Relaxed structures: Pnma CaZrO3(010) on I4/mmm Ca4P2O(110)

3 cells of CaZrO3(010) on 2 of Ca4P2O(110), with [101] along [1-1-1]; the film is strained by +2.3% and −3.5% in the plane and +0.5% along its normal. The learned potential PET-MAD placed the film on the substrate, for up to three pairs of terminations. DFT then relaxed up to 6 Å on each side of the interface, with the rest of the substrate held and the rest of the film rigid, and the same atoms of each slab alone.

The interface (78 Ca, 102 O, 24 P and 30 Zr atoms), relaxed in r2SCAN+rVV10:
234
Lattice="3.1699 7.5041 0 -9.5097 7.5041 0 0 0 51.2" pbc="T T F"
Ca -8.337 7.503 6.747
Ca -1.997 7.503 6.747
O -6.477 7.495 7.946
O -0.137 7.495 7.946
P 0.123 2.134 8.2
P -3.046 5.366 8.206
P -3.047 9.638 8.2
P -6.216 12.87 8.206
Ca -3.102 2.547 8.26
Ca -6.265 4.957 8.261
Ca 0.074 4.957 8.261
Ca -6.272 10.051 8.26
Ca -4.618 7.503 9.371
Ca 1.722 7.503 9.371
Ca -7.806 7.5 9.763
Ca -1.466 7.5 9.763
Ca -0.019 2.568 11.231
Ca -3.19 4.932 11.233
P -6.295 5.453 11.233
P 0.045 5.453 11.233
O -3.181 7.505 11.189
O 3.159 7.505 11.189
P -6.296 9.553 11.229
P 0.044 9.553 11.229
Ca -3.189 10.072 11.231
Ca -6.36 12.437 11.233
Ca -7.925 7.504 12.771
Ca -4.755 7.504 12.771
Ca -1.585 7.504 12.771
Ca 1.585 7.504 12.771
P 0 2.041 14.356
Ca -3.17 2.6 14.356
Ca 0 4.904 14.356
P -3.17 5.463 14.356
O -6.34 7.504 14.356
O 0 7.504 14.356
P -3.17 9.545 14.356
Ca -6.34 10.104 14.356
Ca -3.17 12.408 14.356
P -6.34 12.967 14.356
Ca -7.925 7.504 15.941
Ca -4.755 7.504 15.941
Ca -1.585 7.504 15.941
Ca 1.585 7.504 15.941
O 0 0 17.526
Ca 0 2.6 17.526
Ca -3.17 4.904 17.526
P -6.34 5.463 17.526
P 0 5.463 17.526
O -3.17 7.504 17.526
P -6.34 9.545 17.526
P 0 9.545 17.526
Ca -3.17 10.104 17.526
Ca -6.34 12.408 17.526
Ca -7.925 7.504 19.111
Ca -4.755 7.504 19.111
Ca -1.585 7.504 19.111
Ca 1.585 7.504 19.111
P -3.155 9.612 20.464
Ca -3.321 12.62 20.501
P -0.098 2.017 20.56
Ca -3.238 2.576 20.607
Ca 0.379 4.768 20.565
Ca -6.279 10.073 20.568
P -6.256 12.945 20.572
O -6.303 7.686 20.665
P -3.393 5.406 20.809
O 0.034 7.184 20.755
Ca -4.775 7.617 22.15
Ca 1.839 7.586 22.144
Ca -1.426 6.688 22.411
Ca -2.962 10.615 23.059
P 0.761 4.601 23.555
P -0.543 9.175 23.564
Ca -7.768 8.567 23.672
Ca -6.003 12.642 23.652
P -6.32 5.935 23.79
P -5.378 9.93 23.794
Ca -3.836 4.629 23.979
O -0.446 0.586 24.276
Ca -1.166 2.765 24.474
O -2.401 6.166 24.481
Ca 0.498 6.978 24.989
Ca -3.277 8.126 25.026
O -2.584 10.301 25.768
O -2.721 3.662 25.943
O -7.653 8.043 26.032
O -6.933 13.468 26.068
Zr -0.123 0.404 26.403
Zr 1.302 4.284 26.401
Zr -6.16 6.715 26.39
Zr -2.284 5.57 26.537
O -0.25 5.58 26.483
O -4.843 8.492 26.519
Zr -0.841 9.535 26.475
Zr -4.59 10.517 26.472
O 0.115 2.6 26.612
O 0.974 8.428 26.741
O -1.874 7.728 26.85
O -4.293 5.881 26.873
O -4.009 12.541 27.005
O -6.474 10.902 27.063
Ca -1.515 2.807 28.4
O -9.284 7.662 28.429
Ca -7.383 9.214 28.396
O -0.78 10.088 28.416
Ca -5.42 4.385 28.489
O 1.313 4.888 28.473
O -1.921 5.103 28.51
Ca -0.028 6.773 28.467
O -6.194 7.268 28.485
Ca -3.781 7.86 28.484
O -3.966 10.185 28.472
Ca -5.829 12.832 28.474
O 0.948 8.342 29.887
O 0.156 2.581 29.999
O -4.357 5.771 30.001
O -1.913 7.598 30.006
O -6.476 10.715 29.994
O -4.103 12.585 30.103
Zr 1.336 4.284 30.446
Zr -0.238 0.561 30.468
Zr -2.354 5.56 30.482
Zr -6.075 6.806 30.485
Zr -0.767 9.332 30.469
Zr -4.473 10.56 30.47
O -2.778 3.531 30.946
O 2.505 6.043 30.875
O -4.867 8.514 30.878
O -0.356 5.347 30.978
O -7.769 7.868 30.981
O -2.468 10.346 30.971
O -0.727 0.971 32.474
Ca -1.022 3.253 32.473
O 1.373 3.667 32.474
Ca -4.65 4.347 32.474
O -2.84 5.974 32.474
O -6.024 6.168 32.474
Ca 0.633 6.848 32.474
Ca -3.135 8.256 32.473
O -0.741 8.67 32.474
Ca -6.763 9.35 32.474
O -4.954 10.976 32.474
Ca -5.248 13.259 32.473
O -2.764 3.522 34.048
O -0.358 5.346 33.989
O 2.519 6.023 34.048
O -7.755 7.847 33.989
O -4.877 8.525 34.048
O -2.471 10.348 33.989
Zr -0.242 0.548 34.483
Zr 1.342 4.299 34.483
Zr -2.356 5.551 34.483
Zr -6.055 6.801 34.483
Zr -0.772 9.302 34.483
Zr -4.469 10.553 34.483
O 0.165 2.578 34.918
O -1.949 7.58 34.918
O -4.062 12.583 34.918
O -4.354 5.755 34.977
O 0.929 8.257 34.977
O -6.468 10.758 34.977
Ca -1.578 2.848 36.491
Ca -5.344 4.252 36.492
O 1.311 4.931 36.492
O -1.873 5.129 36.492
Ca -0.061 6.753 36.492
O -6.085 7.433 36.492
O -9.27 7.63 36.492
Ca -3.691 7.85 36.491
Ca -7.457 9.254 36.492
O -0.802 9.934 36.492
O -3.987 10.132 36.492
Ca -5.805 12.853 36.491
O -4.355 5.755 38.007
O 0.928 8.256 38.007
O -6.468 10.758 38.007
O 0.164 2.577 38.064
O -1.949 7.579 38.064
O -4.062 12.582 38.064
Zr -0.244 0.55 38.501
Zr 1.343 4.299 38.5
Zr -2.358 5.553 38.501
Zr -6.054 6.801 38.5
Zr -0.771 9.302 38.5
Zr -4.471 10.555 38.501
O -2.765 3.521 38.936
O 2.518 6.022 38.936
O -4.879 8.524 38.936
O -0.361 5.342 38.996
O -7.757 7.843 38.996
O -2.474 10.345 38.996
O -0.722 0.963 40.491
Ca -1.01 3.238 40.48
O 1.362 3.661 40.494
Ca -4.634 4.351 40.497
O -2.836 5.966 40.491
O -6.035 6.162 40.494
Ca 0.649 6.852 40.497
Ca -3.123 8.24 40.48
O -0.752 8.663 40.494
Ca -6.747 9.354 40.497
O -4.949 10.969 40.491
Ca -5.236 13.243 40.48
O -2.673 3.504 42.116
O -0.309 5.437 42.092
O -7.705 7.938 42.092
O -4.786 8.506 42.116
O -2.422 10.44 42.092
O -6.899 13.509 42.116
Zr -0.255 0.554 42.533
Zr 1.338 4.274 42.543
Zr -2.368 5.556 42.533
Zr -6.058 6.775 42.543
Zr -0.775 9.276 42.543
Zr -4.481 10.559 42.533
O 0.131 2.607 42.955
O -4.364 5.688 42.989
O -1.982 7.61 42.955
O 0.919 8.189 42.989
O -6.478 10.691 42.989
O -4.095 12.613 42.955
Ca -1.695 2.997 44.319
Ca -0.05 6.556 44.317
Ca -3.808 7.999 44.319
Ca -7.446 9.058 44.317
Ca -2.163 11.559 44.317
Ca -5.922 13.002 44.319
O 1.411 4.916 44.481
O -1.874 5.203 44.48
O -5.986 7.417 44.481
O -9.27 7.705 44.48
O -0.703 9.919 44.481
O -3.987 10.206 44.48

The strained slab of Pnma CaZrO3(010) alone (30 Ca, 90 O and 30 Zr atoms), relaxed in r2SCAN+rVV10:
150
Lattice="3.1699 7.5041 0 -9.5097 7.5041 0 0 0 32" pbc="T T F"
O -0.38 5.337 6.698
O -7.777 7.838 6.699
O -2.494 10.338 6.697
O -2.773 3.528 7.04
O 2.51 6.03 7.04
O -4.887 8.531 7.041
Zr -0.197 0.426 7.341
Zr 1.243 4.396 7.343
Zr -2.31 5.428 7.341
Zr -6.154 6.897 7.343
Zr -0.871 9.398 7.343
Zr -4.423 10.431 7.341
O 0.317 2.562 7.741
O -4.288 5.936 7.685
O -1.796 7.564 7.741
O 0.995 8.437 7.685
O -6.401 10.938 7.684
O -3.909 12.567 7.74
Ca -1.547 2.792 9.153
Ca -5.328 4.369 9.158
Ca -0.044 6.87 9.157
Ca -3.66 7.795 9.153
Ca -7.44 9.371 9.156
Ca -5.774 12.798 9.152
O 1.226 4.94 9.267
O -1.85 5.117 9.261
O -6.171 7.441 9.267
O -9.247 7.618 9.261
O -0.888 9.943 9.267
O -3.963 10.12 9.261
O -4.344 5.801 10.728
O 0.939 8.303 10.728
O -6.458 10.804 10.727
O 0.175 2.574 10.838
O -1.938 7.577 10.838
O -4.051 12.58 10.837
Zr -0.233 0.563 11.278
Zr 1.341 4.31 11.284
Zr -2.346 5.566 11.278
Zr -6.056 6.812 11.284
Zr -0.772 9.313 11.284
Zr -4.46 10.569 11.278
O -2.806 3.537 11.726
O 2.477 6.039 11.726
O -4.919 8.54 11.726
O -0.379 5.31 11.815
O -7.775 7.811 11.816
O -2.492 10.312 11.815
O -0.728 0.967 13.272
Ca -1.023 3.249 13.271
O 1.371 3.663 13.272
Ca -4.651 4.343 13.272
O -2.842 5.97 13.272
O -6.025 6.164 13.272
Ca 0.632 6.844 13.272
Ca -3.136 8.252 13.271
O -0.742 8.665 13.272
Ca -6.764 9.346 13.272
O -4.955 10.972 13.272
Ca -5.25 13.255 13.271
O -2.765 3.518 14.847
O -0.359 5.341 14.787
O 2.518 6.019 14.847
O -7.756 7.843 14.787
O -4.879 8.52 14.847
O -2.473 10.344 14.787
Zr -0.244 0.544 15.281
Zr 1.34 4.295 15.281
Zr -2.357 5.546 15.281
Zr -6.056 6.796 15.281
Zr -0.773 9.298 15.281
Zr -4.47 10.549 15.281
O 0.163 2.573 15.716
O -1.95 7.576 15.716
O -4.063 12.579 15.716
O -4.356 5.751 15.775
O 0.928 8.252 15.775
O -6.469 10.754 15.775
Ca -1.579 2.843 17.289
Ca -5.345 4.247 17.29
O 1.31 4.927 17.29
O -1.875 5.125 17.29
Ca -0.062 6.749 17.29
O -6.087 7.429 17.29
O -9.271 7.626 17.29
Ca -3.693 7.846 17.289
Ca -7.458 9.25 17.29
O -0.803 9.93 17.29
O -3.988 10.127 17.29
Ca -5.806 12.849 17.289
O -4.356 5.751 18.805
O 0.927 8.252 18.805
O -6.47 10.753 18.805
O 0.163 2.572 18.863
O -1.95 7.575 18.863
O -4.064 12.578 18.863
Zr -0.246 0.545 19.299
Zr 1.341 4.295 19.298
Zr -2.359 5.548 19.299
Zr -6.055 6.796 19.298
Zr -0.772 9.298 19.298
Zr -4.472 10.551 19.299
O -2.767 3.517 19.734
O 2.517 6.018 19.734
O -4.88 8.52 19.734
O -0.362 5.338 19.794
O -7.758 7.839 19.794
O -2.475 10.341 19.794
O -0.724 0.959 21.289
Ca -1.011 3.233 21.278
O 1.36 3.656 21.292
Ca -4.635 4.347 21.295
O -2.837 5.962 21.289
O -6.036 6.158 21.292
Ca 0.648 6.848 21.295
Ca -3.124 8.236 21.278
O -0.753 8.659 21.292
Ca -6.748 9.349 21.295
O -4.95 10.965 21.289
Ca -5.237 13.239 21.278
O -2.674 3.499 22.914
O -0.31 5.433 22.89
O -7.707 7.934 22.89
O -4.787 8.502 22.914
O -2.423 10.435 22.89
O -6.901 13.505 22.914
Zr -0.256 0.549 23.331
Zr 1.337 4.269 23.341
Zr -2.369 5.552 23.331
Zr -6.059 6.771 23.341
Zr -0.776 9.272 23.341
Zr -4.483 10.555 23.331
O 0.13 2.603 23.753
O -4.366 5.684 23.787
O -1.983 7.606 23.753
O 0.918 8.185 23.787
O -6.479 10.686 23.787
O -4.097 12.608 23.753
Ca -1.696 2.992 25.117
Ca -0.051 6.552 25.115
Ca -3.81 7.995 25.117
Ca -7.448 9.053 25.115
Ca -2.164 11.555 25.115
Ca -5.923 12.998 25.117
O 1.409 4.912 25.279
O -1.875 5.199 25.278
O -5.987 7.413 25.279
O -9.271 7.7 25.278
O -0.704 9.914 25.279
O -3.988 10.202 25.278

The interface (78 Ca, 102 O, 24 P and 30 Zr atoms), relaxed in r2SCAN+rVV10:
234
Lattice="3.1699 7.5041 0 -9.5097 7.5041 0 0 0 51.2" pbc="T T F"
Ca -8.337 7.503 6.502
Ca -1.997 7.503 6.502
O -6.477 7.495 7.701
O -0.137 7.495 7.701
P 0.123 2.134 7.955
Ca -3.102 2.547 8.015
Ca -6.265 4.957 8.016
Ca 0.074 4.957 8.016
P -3.046 5.366 7.962
P -3.047 9.638 7.955
Ca -6.272 10.051 8.015
P -6.216 12.87 7.962
Ca -4.618 7.503 9.127
Ca 1.722 7.503 9.127
Ca -7.806 7.5 9.518
Ca -1.466 7.5 9.518
O -3.181 7.505 10.944
O 3.159 7.505 10.944
Ca -0.019 2.568 10.986
Ca -3.19 4.932 10.989
P -6.295 5.453 10.988
P 0.045 5.453 10.988
P -6.296 9.553 10.984
P 0.044 9.553 10.984
Ca -3.189 10.072 10.986
Ca -6.36 12.437 10.989
Ca -7.925 7.504 12.526
Ca -4.755 7.504 12.526
Ca -1.585 7.504 12.526
Ca 1.585 7.504 12.526
P 0 2.041 14.111
Ca -3.17 2.6 14.111
Ca 0 4.904 14.111
P -3.17 5.463 14.111
O -6.34 7.504 14.111
O 0 7.504 14.111
P -3.17 9.545 14.111
Ca -6.34 10.104 14.111
Ca -3.17 12.408 14.111
P -6.34 12.967 14.111
Ca -7.925 7.504 15.696
Ca -4.755 7.504 15.696
Ca -1.585 7.504 15.696
Ca 1.585 7.504 15.696
O 0 0 17.281
Ca 0 2.6 17.281
Ca -3.17 4.904 17.281
P -6.34 5.463 17.281
P 0 5.463 17.281
O -3.17 7.504 17.281
P -6.34 9.545 17.281
P 0 9.545 17.281
Ca -3.17 10.104 17.281
Ca -6.34 12.408 17.281
Ca -7.925 7.504 18.866
Ca -4.755 7.504 18.866
Ca -1.585 7.504 18.866
Ca 1.585 7.504 18.866
P 0.095 2.085 20.356
Ca -3.241 2.637 20.407
Ca -0.006 4.966 20.375
P -3.095 5.466 20.4
Ca -6.331 10.031 20.389
Ca -3.266 12.383 20.395
P -6.351 12.983 20.392
O -6.342 7.402 20.471
O -0.006 7.557 20.452
P -3.21 9.489 20.457
Ca 1.679 7.733 21.92
Ca -4.701 7.222 22.003
Ca -7.861 7.52 22.166
Ca -1.51 7.553 22.186
Ca -6.401 12.405 23.175
Ca 0.222 2.71 23.411
P 0.191 5.543 23.416
P -6.308 9.564 23.443
P 0.048 9.699 23.364
Ca -3.431 9.958 23.389
P -6.541 5.248 23.494
Ca -2.766 4.874 23.633
O -0.043 0.441 23.674
O -3.237 7.204 23.776
Ca 1.225 7.601 24.924
Ca -5.17 7.467 25.098
Ca -8.194 8.144 25.602
Ca -2.361 7.189 25.93
O 0.608 2.899 25.982
O -2.152 4.626 26.003
O -3.716 9.101 26.079
O -6.637 13.955 26.149
O -0.587 8.543 26.211
Ca -1.682 10.566 26.192
Ca -4.975 12.267 26.233
Ca 0.201 5.087 26.32
O -6.724 6.61 26.371
Ca -1.596 2.508 26.478
O -4.002 5.967 27.459
O -6.071 10.646 27.537
O -3.205 11.425 27.622
O -1.037 6.336 27.835
O 1.461 8.327 27.936
O -8.376 8.535 27.937
Zr -4.392 9.543 28.017
Zr -8.071 10.483 28.042
Zr -2.49 4.81 28.139
Zr -6.014 5.95 28.115
Zr 2.882 6.891 28.181
O -3.47 2.984 28.287
Zr -0.606 8.274 28.256
O -0.635 3.63 28.36
O 1.725 5.192 28.456
O -5.462 7.931 28.698
O -2.556 8.717 28.665
O -4.87 13.419 28.685
Ca -1.459 2.017 30.074
O -2.356 5.258 30.128
O -5.467 5.436 30.123
Ca 0.082 5.509 30.074
Ca -7.374 8.046 30.148
O -4.396 10.203 30.105
O -7.711 10.344 30.098
Ca -2.08 10.654 30.103
Ca -5.829 11.953 30.148
Ca -3.745 7.141 30.158
O 2.943 7.627 30.176
O -0.109 7.861 30.193
O -0.585 3.512 31.645
O -2.698 8.515 31.645
O -4.811 13.517 31.645
O -3.462 2.834 31.705
O 1.821 5.336 31.705
O -5.575 7.837 31.705
Zr -2.284 4.558 32.139
Zr -5.984 5.808 32.139
Zr -0.7 8.309 32.139
Zr -4.398 9.561 32.139
Zr -8.097 10.811 32.139
Zr -6.511 14.564 32.139
O -3.985 5.604 32.633
O -1.107 6.28 32.574
O 1.298 8.105 32.633
O -8.504 8.781 32.574
O -6.098 10.606 32.633
O -3.22 11.283 32.574
Ca -0.882 2.105 34.148
O 0.931 3.728 34.148
O -2.254 3.926 34.148
Ca 0.635 6.01 34.147
O -6.466 6.23 34.148
Ca -2.995 7.107 34.148
Ca -6.761 8.511 34.147
O -1.183 8.731 34.148
O -4.367 8.929 34.148
Ca -1.478 11.013 34.147
Ca -5.109 12.11 34.148
O -6.48 13.932 34.148
O -3.984 5.604 35.663
O -1.107 6.281 35.721
O 1.299 8.105 35.663
O -8.504 8.782 35.721
O -6.098 10.607 35.663
O -3.22 11.284 35.721
Zr -2.285 4.558 36.156
Zr -5.982 5.806 36.157
Zr -0.698 8.308 36.157
Zr -4.399 9.561 36.156
Zr -8.095 10.809 36.157
Zr -6.512 14.563 36.156
O -3.461 2.835 36.592
O 1.823 5.337 36.592
O -5.574 7.838 36.592
O -0.582 3.515 36.652
O -2.695 8.518 36.652
O -4.809 13.521 36.652
O -0.202 0.188 38.165
Ca -1.576 2.009 38.165
O -2.316 5.19 38.165
O -5.499 5.385 38.165
Ca 0.079 5.604 38.164
Ca -3.689 7.012 38.165
O -0.216 7.886 38.165
Ca -7.318 8.105 38.164
O -4.429 10.193 38.165
O -7.612 10.388 38.165
Ca -2.034 10.607 38.164
Ca -5.803 12.014 38.165
O -3.462 2.834 39.74
O -0.585 3.512 39.68
O 1.821 5.336 39.74
O -5.575 7.837 39.74
O -2.698 8.515 39.68
O -4.811 13.517 39.68
Zr -2.294 4.549 40.162
Zr -5.997 5.792 40.166
Zr -0.714 8.293 40.166
Zr -4.407 9.552 40.162
Zr -8.111 10.794 40.166
Zr -6.521 14.555 40.162
O -1.124 6.278 40.606
O -8.52 8.78 40.606
O -3.237 11.281 40.606
O -4.003 5.568 40.709
O 1.28 8.069 40.709
O -6.116 10.571 40.709
O 0.901 3.736 42.182
O -2.192 3.915 42.175
O -6.496 6.238 42.182
O -1.212 8.739 42.182
O -4.305 8.917 42.175
O -6.418 13.92 42.175
Ca -0.902 2.003 42.27
Ca 0.597 6.058 42.281
Ca -3.016 7.006 42.27
Ca -6.8 8.56 42.281
Ca -1.516 11.061 42.281
Ca -5.129 12.008 42.27
O -1.263 6.294 43.703
O -8.659 8.795 43.703
O -3.376 11.296 43.703
O -4.057 5.437 43.755
O 1.226 7.939 43.755
O -6.171 10.44 43.755
Zr 1.366 3.435 44.102
Zr -2.197 4.465 44.099
Zr -6.03 5.937 44.102
Zr -0.747 8.438 44.102
Zr -4.31 9.468 44.099
Zr -6.423 14.47 44.099
O -3.481 2.84 44.406
O 1.802 5.341 44.406
O -5.594 7.842 44.406
O -0.575 3.509 44.72
O -2.689 8.512 44.72
O -4.802 13.515 44.72

The strained slab of Pnma CaZrO3(010) alone (30 Ca, 90 O and 30 Zr atoms), relaxed in r2SCAN+rVV10:
150
Lattice="3.1699 7.5041 0 -9.5097 7.5041 0 0 0 32" pbc="T T F"
O 0.928 3.659 6.724
O -2.352 3.936 6.722
O -6.468 6.161 6.724
O -1.185 8.662 6.724
O -4.465 8.939 6.722
O -6.579 13.941 6.722
Ca -0.887 2.3 6.885
Ca 0.756 5.864 6.88
Ca -3 7.302 6.885
Ca -6.641 8.366 6.88
Ca -1.357 10.867 6.88
Ca -5.113 12.305 6.885
O -3.971 5.674 8.208
O -1.069 6.25 8.243
O 1.312 8.175 8.208
O -8.466 8.751 8.243
O -6.085 10.676 8.208
O -3.182 11.253 8.243
Zr -2.279 4.583 8.656
Zr -5.969 5.804 8.666
Zr -0.685 8.305 8.666
Zr -4.392 9.586 8.656
Zr -8.082 10.806 8.666
Zr -6.505 14.589 8.656
O -3.552 2.852 9.085
O -0.633 3.42 9.11
O 1.731 5.353 9.085
O -5.666 7.854 9.085
O -2.746 8.422 9.11
O -4.859 13.425 9.11
O -0.195 0.189 10.7
Ca -1.594 2.006 10.703
O -2.308 5.192 10.7
O -5.507 5.388 10.703
Ca 0.066 5.614 10.721
Ca -3.707 7.009 10.703
O -0.224 7.889 10.703
Ca -7.33 8.116 10.721
O -4.421 10.194 10.7
O -7.621 10.39 10.703
Ca -2.047 10.617 10.721
Ca -5.821 12.012 10.703
O -0.585 3.51 12.206
O -2.698 8.513 12.206
O -4.811 13.515 12.206
O -3.462 2.832 12.265
O 1.821 5.334 12.265
O -5.575 7.835 12.265
Zr -2.285 4.556 12.7
Zr -5.984 5.806 12.699
Zr -0.701 8.308 12.699
Zr -4.398 9.559 12.7
Zr -8.097 10.809 12.699
Zr -6.511 14.562 12.7
O -1.108 6.278 13.134
O -8.504 8.78 13.134
O -3.221 11.281 13.134
O -3.985 5.602 13.194
O 1.298 8.103 13.194
O -6.099 10.604 13.194
Ca -0.882 2.103 14.708
O 0.93 3.727 14.708
O -2.254 3.924 14.708
Ca 0.635 6.008 14.708
O -6.466 6.228 14.708
Ca -2.996 7.105 14.708
Ca -6.762 8.509 14.708
O -1.183 8.729 14.708
O -4.367 8.927 14.708
Ca -1.478 11.011 14.708
Ca -5.109 12.108 14.708
O -6.481 13.93 14.708
O -3.985 5.602 16.223
O 1.299 8.104 16.223
O -6.098 10.605 16.223
O -1.107 6.279 16.281
O -8.504 8.78 16.281
O -3.221 11.282 16.281
Zr -2.286 4.556 16.717
Zr -5.982 5.804 16.718
Zr -0.699 8.306 16.718
Zr -4.399 9.559 16.717
Zr -8.095 10.807 16.718
Zr -6.512 14.562 16.717
O -3.461 2.833 17.153
O -0.583 3.514 17.212
O 1.822 5.335 17.153
O -5.574 7.836 17.153
O -2.696 8.516 17.212
O -4.809 13.519 17.212
O -0.202 0.186 18.726
Ca -1.576 2.007 18.726
O -2.316 5.189 18.726
O -5.499 5.383 18.726
Ca 0.079 5.602 18.725
Ca -3.69 7.01 18.726
O -0.216 7.885 18.726
Ca -7.318 8.104 18.725
O -4.429 10.191 18.726
O -7.613 10.386 18.726
Ca -2.035 10.605 18.725
Ca -5.803 12.013 18.726
O -0.585 3.51 20.241
O -2.698 8.513 20.241
O -4.811 13.515 20.241
O -3.462 2.832 20.3
O 1.821 5.334 20.3
O -5.575 7.835 20.3
Zr -2.294 4.547 20.723
Zr -5.998 5.79 20.727
Zr -0.714 8.291 20.727
Zr -4.408 9.55 20.723
Zr -8.111 10.792 20.727
Zr -6.521 14.553 20.723
O -1.124 6.277 21.167
O -8.521 8.778 21.167
O -3.237 11.279 21.167
O -4.003 5.566 21.27
O 1.28 8.068 21.27
O -6.116 10.569 21.27
O 0.901 3.734 22.742
O -2.192 3.913 22.736
O -6.496 6.236 22.742
O -1.213 8.737 22.742
O -4.305 8.915 22.736
O -6.419 13.918 22.736
Ca -0.903 2.001 22.831
Ca 0.597 6.056 22.841
Ca -3.016 7.004 22.831
Ca -6.8 8.558 22.841
Ca -1.517 11.059 22.841
Ca -5.129 12.007 22.831
O -4.058 5.435 24.315
O -1.263 6.292 24.264
O 1.225 7.937 24.315
O -8.659 8.793 24.264
O -6.171 10.438 24.315
O -3.376 11.295 24.264
Zr 1.366 3.434 24.663
Zr -2.197 4.463 24.66
Zr -6.031 5.935 24.663
Zr -0.747 8.436 24.663
Zr -4.311 9.466 24.66
Zr -6.424 14.469 24.66
O -3.481 2.838 24.967
O 1.802 5.339 24.967
O -5.595 7.841 24.967
O -0.576 3.507 25.281
O -2.689 8.51 25.281
O -4.802 13.513 25.281
